Relaxed surfaces of Mg4Ta2O9 (P-3c1)

Miller indices refer to the conventional cell with roughly a = 5.2 Å, c = 14.0 Å. A slab's termination, or an adsorbate's site, needn't be the most stable one. Unless it was free, the lattice is the bulk crystal's, which may come from another functional.

A (10-12) slab (40 Mg, 90 O and 20 Ta atoms), relaxed in r2SCAN with the first 58 atoms held:
150
Lattice="5.1552 0 0 0 16.63 0 0 0 34.8425" pbc="T T F"
O 1.834 3.696 13.713
O 0.743 12.011 13.713
Mg 2.578 1.731 14.161
Mg 0 10.046 14.161
Ta 2.578 7.749 14.463
Ta 0 16.064 14.463
O 3.318 5.791 14.737
O 4.414 14.106 14.737
O 3.446 0.05 15.007
O 4.19 2.888 14.983
O 4.286 8.365 15.007
O 3.543 11.203 14.983
Mg 0 6.38 15.355
Mg 2.578 14.695 15.355
Mg 2.578 4.182 15.721
Mg 0 12.497 15.721
O 1.709 2.197 16.069
O 1.612 7.674 16.093
O 0.869 10.512 16.069
O 0.965 15.989 16.093
O 0.741 4.771 16.339
O 1.837 13.086 16.339
Ta 0 2.813 16.613
Ta 2.578 11.128 16.613
Mg 2.578 0.516 16.915
Mg 0 8.831 16.915
O 3.674 4.083 17.421
O 4.412 6.866 17.363
O 4.059 12.398 17.421
O 3.321 15.181 17.363
O 4.412 1.299 17.48
O 3.321 9.614 17.48
Mg 2.578 7.649 17.927
Mg 0 15.964 17.927
Ta 0 5.352 18.229
Ta 2.578 13.667 18.229
O 0.741 3.394 18.504
O 1.837 11.709 18.504
O 1.612 0.491 18.749
O 0.965 8.806 18.749
O 1.709 5.968 18.773
O 0.869 14.283 18.773
Mg 2.578 3.983 19.122
Mg 0 12.298 19.122
Mg 0 1.785 19.487
Mg 2.578 10.1 19.487
O 3.446 8.115 19.836
O 4.286 16.43 19.836
O 4.19 5.277 19.86
O 3.543 13.592 19.86
O 3.318 2.374 20.105
O 4.414 10.689 20.105
Ta 2.578 0.416 20.38
Ta 0 8.731 20.38
Mg 2.578 6.434 20.682
Mg 0 14.749 20.682
O 1.834 4.469 21.129
O 0.743 12.784 21.129
O 4.182 7.69 7.531
O 3.55 16.005 7.531
Mg 5.118 0.25 8.265
Mg 2.615 8.565 8.265
O 1.703 6.763 8.54
O 0.875 15.078 8.54
O 1.669 1.103 8.805
O 0.908 9.418 8.805
Ta 0.057 7.56 9.026
Ta 2.52 15.875 9.026
Mg 2.662 5.397 9.553
Mg 5.071 13.712 9.553
O 3.26 3.449 9.793
O 4.473 11.764 9.793
O 4.027 0.565 9.874
O 3.706 8.88 9.874
O 4.465 6.006 9.967
O 3.268 14.321 9.967
Ta 2.539 1.842 10.544
Ta 0.039 10.157 10.544
Mg 5.019 4.126 10.595
Mg 2.714 12.441 10.595
O 0.767 8.178 10.999
O 1.81 16.493 10.999
O 0.833 2.473 11.187
O 1.583 5.248 11.225
O 1.744 10.788 11.187
O 0.995 13.563 11.225
Mg 5.132 0.507 11.572
Mg 2.601 8.822 11.572
Mg 5.152 6.636 11.958
Mg 2.58 14.951 11.958
O 3.488 1.796 12.243
O 4.245 10.111 12.243
O 4.288 4.604 12.382
O 3.445 12.919 12.382
O 3.304 7.177 12.56
O 4.429 15.492 12.56
Ta 2.554 5.215 12.866
Ta 0.023 13.53 12.866
Mg 5.141 2.888 13.159
Mg 2.592 11.203 13.159
O 0.723 0.969 13.602
O 1.854 9.284 13.602
O 1.084 6.481 13.664
O 1.494 14.796 13.664
O 1.084 1.685 21.179
O 0.723 7.196 21.24
O 1.494 10 21.179
O 1.854 15.511 21.24
Mg 5.141 5.278 21.684
Mg 2.592 13.593 21.684
Ta 2.554 2.951 21.976
Ta 0.023 11.266 21.976
O 3.304 0.989 22.282
O 4.429 9.304 22.282
O 4.288 3.561 22.461
O 3.445 11.876 22.461
O 3.488 6.369 22.599
O 4.245 14.684 22.599
Mg 5.152 1.529 22.885
Mg 2.58 9.844 22.885
Mg 5.132 7.659 23.27
Mg 2.601 15.974 23.27
O 1.583 2.918 23.618
O 0.995 11.233 23.618
O 0.833 5.692 23.656
O 1.744 14.007 23.656
O 1.81 8.302 23.843
O 0.767 16.617 23.843
Mg 5.019 4.039 24.247
Mg 2.714 12.354 24.247
Ta 2.539 6.323 24.299
Ta 0.039 14.638 24.299
O 4.465 2.159 24.876
O 3.268 10.474 24.876
O 3.26 4.716 25.05
O 4.027 7.601 24.968
O 4.473 13.031 25.05
O 3.706 15.916 24.968
Mg 2.662 2.768 25.29
Mg 5.071 11.083 25.29
Ta 0.057 0.605 25.817
Ta 2.52 8.92 25.817
O 1.669 7.062 26.037
O 0.908 15.377 26.037
O 1.703 1.402 26.302
O 0.875 9.717 26.302
Mg 5.118 7.915 26.577
Mg 2.615 16.23 26.577
O 4.182 0.475 27.312
O 3.55 8.79 27.312
